Relaxed structures: SrHf0.75Ti0.25O3/Ba0.5Pb0.5ZrO3 on Ba0.5Sr0.5Zr0.75Sn0.25O3(001)

Each layer is strained to the substrate's lattice, and an alloy is one ordered cell. In a superlattice, the layers' middles were held while the interfaces relaxed.

Bulk SrHf0.75Ti0.25O3, strained in its (001) plane, started from a⁻a⁻c⁻ tilts (SrHf0.75Ti0.25O3), relaxed in r2SCAN:
{"group": "P-1", "cell": {"a": 5.855, "b": 5.855, "c": 7.979, "alpha": 90.02, "beta": 90.03, "gamma": 90.0}, "sites": [["Hf", "1a", 0, 0, 0], ["Hf", "1b", 0, 0, 0.5], ["Hf", "1e", 0.5, 0.5, 0], ["O", "2i", 0.0683, 0.0141, 0.2508], ["O", "2i", 0.2227, 0.2782, 0.9641], ["O", "2i", 0.2464, 0.2653, 0.5324], ["O", "2i", 0.2649, 0.7541, 0.5294], ["O", "2i", 0.278, 0.7773, 0.9679], ["O", "2i", 0.4398, 0.5054, 0.2591], ["Sr", "2i", 0.0035, 0.5157, 0.7432], ["Sr", "2i", 0.4974, 0.017, 0.7436], ["Ti", "1h", 0.5, 0.5, 0.5]]}

Bulk Ba0.5Pb0.5ZrO3, strained in its (001) plane, started from a⁻a⁻c⁺ tilts (Ba0.5Pb0.5ZrO3), relaxed in r2SCAN:
{"group": "Cmcm", "cell": {"a": 8.28, "b": 8.28, "c": 8.425}, "sites": [["Ba", "4c", 0, 0.0086, 0.75], ["O", "8e", 0.2207, 0, 0], ["O", "8f", 0, 0.277, 0.5279], ["O", "8g", 0.215, 0.2604, 0.25], ["Pb", "4c", 0, 0.4741, 0.25], ["Zr", "8d", 0.25, 0.25, 0]]}

Bulk Ba0.5Pb0.5ZrO3, strained in its (001) plane, started from a⁻a⁻c⁻ tilts (Ba0.5Pb0.5ZrO3), relaxed in r2SCAN:
{"group": "P2/c", "cell": {"a": 5.855, "b": 5.855, "c": 8.431, "beta": 90.23}, "sites": [["Ba", "2e", 0, 0.4979, 0.25], ["O", "2e", 0, 0.0204, 0.75], ["O", "2f", 0.5, 0.4596, 0.75], ["O", "4g", 0.2134, 0.2873, 0.0087], ["O", "4g", 0.2875, 0.213, 0.4885], ["Pb", "2f", 0.5, 0.0253, 0.75], ["Zr", "2a", 0, 0, 0], ["Zr", "2b", 0.5, 0.5, 0]]}

A superlattice of the two layers (5 Ba, 10 Hf, 72 O, 6 Pb, 13 Sr, 3 Ti and 11 Zr atoms), relaxed in r2SCAN:
120
Lattice="5.855 0 0 0 5.855 0 -0.0131 -0.01 49.0992" pbc="T T T"
Zr 0.005 0.054 0.012
O 4.208 1.282 0.015
O 4.582 4.187 0.24
Ba 2.922 0.004 2.1
O 2.88 2.868 2.086
Pb 5.638 3.198 2.122
O 0.14 5.751 2.116
O 4.558 4.213 4.004
Zr 5.851 0.05 4.22
O 4.252 1.3 4.187
Zr 2.869 2.93 4.191
O 1.612 4.516 4.264
O 1.405 1.512 4.419
Ba 2.876 0.051 6.321
O 3.219 3.067 6.313
Pb 5.651 3.126 6.309
O 5.687 5.575 6.318
O 1.306 1.622 8.19
Zr 0 0 8.425
O 4.22 1.292 8.425
Zr 2.928 2.928 8.425
O 1.635 4.563 8.424
O 4.549 4.233 8.659
O 0.144 0.266 10.531
Pb 0.152 2.776 10.531
O 2.662 2.784 10.531
Ba 2.978 5.805 10.531
O 4.549 4.233 12.402
Zr 0 0 12.637
O 4.22 1.292 12.637
Zr 2.928 2.928 12.637
O 1.635 4.563 12.637
O 1.306 1.622 12.872
Ba 2.877 0.05 14.743
O 3.193 3.071 14.743
Pb 5.703 3.079 14.743
O 5.711 5.589 14.743
O 1.299 1.625 16.619
O 1.632 4.565 16.806
Zr 0.002 5.839 16.846
O 4.229 1.305 16.886
Zr 2.92 2.931 16.853
O 4.534 4.246 17.077
Pb 0.144 2.704 18.926
O 0.208 0.238 18.955
O 2.595 2.837 18.957
Ba 2.976 5.799 18.955
O 4.54 4.263 20.766
O 4.216 1.3 20.938
Zr 2.98 2.936 21.072
Zr 0.003 5.801 21.06
O 1.685 4.624 21.248
O 1.299 1.645 21.312
Sr 2.927 0.106 23.126
O 5.511 0.114 23.117
Pb 0.078 2.71 23.108
O 3.219 2.898 23.135
O 1.312 1.634 24.894
O 1.677 4.601 24.981
Hf 2.953 2.933 25.191
Hf 0.002 5.801 25.156
O 4.233 1.308 25.418
O 4.539 4.256 25.494
O 0.37 0.133 27.156
Sr 0.015 2.799 27.219
O 2.569 2.926 27.243
Sr 2.944 5.766 27.207
O 4.278 1.441 28.932
O 4.401 4.278 28.887
Ti 3.004 2.921 29.147
Hf 0.048 -0.002 29.163
O 1.411 1.542 29.428
O 1.538 4.431 29.374
Sr 2.916 0.097 31.097
O 3.273 2.9 31.077
Sr 0.042 3.021 31.097
O 5.437 5.757 31.139
O 1.299 1.625 32.854
O 1.623 4.548 32.886
Hf -0.005 -0.004 33.141
Hf 2.922 2.924 33.141
O 4.222 1.3 33.396
O 4.545 4.222 33.428
O 0.393 0.08 35.143
Sr 5.829 2.831 35.191
O 2.569 2.953 35.208
Sr 2.936 5.752 35.187
O 4.297 1.435 36.897
O 4.405 4.296 36.871
Hf -0.007 -0.005 37.131
Ti 2.92 2.922 37.131
O 1.435 1.548 37.39
O 1.544 4.41 37.364
Sr 2.905 0.092 39.074
O 3.272 2.892 39.053
Sr 0.012 3.013 39.071
O 5.448 5.765 39.119
O 1.301 1.62 40.807
O 1.618 4.545 40.887
Hf -0.009 -0.002 41.121
Hf 2.914 2.917 41.117
O 4.221 1.3 41.368
O 4.538 4.226 41.414
O 0.402 0.147 43.12
Sr 5.791 2.821 43.17
O 2.576 2.9 43.184
Sr 2.924 5.753 43.162
O 4.422 4.33 44.807
O 4.319 1.44 44.953
Ti 2.825 2.902 45.116
Hf 5.801 5.825 45.095
O 1.544 4.396 45.272
O 1.465 1.556 45.403
Sr 2.917 0.021 47.049
O 3.233 3.034 47.021
Sr 5.793 3.013 47.058
O 5.528 5.651 47.101
O 1.336 1.588 48.81
O 1.642 4.549 48.934
Hf 2.896 2.925 49.074
